Relaxed structures: In0.8125Ga0.1875As/In0.6875Ga0.3125As0.5P0.5 on InP(001)

Each layer is strained to the substrate's lattice, and an alloy is one quasirandom cell.

A superlattice of the two layers (As38Ga11In37P10), relaxed in r2SCAN:
96
Lattice="8.3226 0 0 0 8.3226 0 0 0 35.8175" pbc="T T T"
In 8.266 4.233 0.836
In 4.2 8.285 0.841
Ga 4.22 4.218 0.851
In 8.264 8.239 0.866
As 2.176 4.205 2.211
As 2.086 8.302 2.342
As 6.148 4.268 2.379
As 6.213 8.212 2.493
In 2.116 2.134 3.806
In 6.211 2.114 3.875
In 2.114 6.207 3.876
Ga 6.192 6.202 3.899
As 8.225 6.226 5.283
As 0.021 2.088 5.351
As 4.244 6.147 5.405
As 4.144 2.18 5.455
Ga 4.173 4.172 6.878
In 8.312 4.175 6.886
In 4.169 8.314 6.885
In 8.308 8.302 6.884
As 2.184 4.176 8.321
As 6.138 4.16 8.338
As 2.089 8.319 8.442
As 6.228 0.004 8.461
In 2.129 2.125 9.962
In 6.2 2.124 9.964
In 2.126 6.206 9.957
In 6.197 6.202 9.959
As 8.317 2.097 11.469
As 0.001 6.223 11.451
As 4.176 2.18 11.61
As 4.16 6.146 11.59
Ga 4.173 4.176 13.049
In 8.311 4.17 13.036
In 8.298 8.31 13.009
In 4.177 8.313 13.057
As 2.176 4.146 14.468
As 6.15 4.246 14.526
As 2.064 0.02 14.559
As 6.251 8.229 14.637
In 2.091 6.217 16.044
Ga 6.226 6.202 16.027
In 2.106 2.11 16.106
In 6.223 2.113 16.054
As 4.266 6.21 17.496
As 8.215 6.197 17.474
As 8.301 2.115 17.616
As 4.191 2.107 17.667
In 4.218 8.262 19.091
In 8.264 8.275 19.069
In 4.182 4.222 19.193
In 8.302 4.203 19.168
P 2.073 4.196 20.605
As 2.081 8.295 20.554
As 6.239 8.219 20.734
As 6.254 4.266 20.802
In 2.101 2.11 22.052
In 2.059 6.223 22.123
In 6.221 2.054 22.22
Ga 6.273 6.271 22.223
P 8.257 6.325 23.539
As 4.227 6.23 23.624
As 0.06 1.985 23.66
As 4.099 2.094 23.744
In 0.009 4.237 25.004
Ga 0.062 8.225 24.96
Ga 4.098 8.28 25.009
Ga 4.147 4.204 25.065
P 6.153 4.176 26.336
P 2.068 8.189 26.321
As 6.255 8.306 26.25
P 2.163 4.28 26.404
In 2.063 2.054 27.717
In 6.27 2.101 27.77
In 6.224 6.222 27.817
Ga 2.095 6.253 27.751
P 0.123 6.237 29.115
P 4.035 6.25 29.146
P 0.015 2.085 29.229
As 4.157 2.073 29.278
In 0.066 4.198 30.65
In 0.018 8.286 30.645
In 4.099 4.252 30.717
In 4.148 8.231 30.715
P 2.06 4.175 32.207
As 6.267 4.295 32.192
As 6.256 8.19 32.249
As 2.07 0.004 32.25
In 6.231 2.103 33.633
In 2.098 2.149 33.727
In 2.036 6.192 33.731
Ga 6.291 6.217 33.718
As 4.267 6.147 35.143
P 8.212 6.239 35.106
As 8.288 2.071 35.214
As 4.205 2.193 35.278
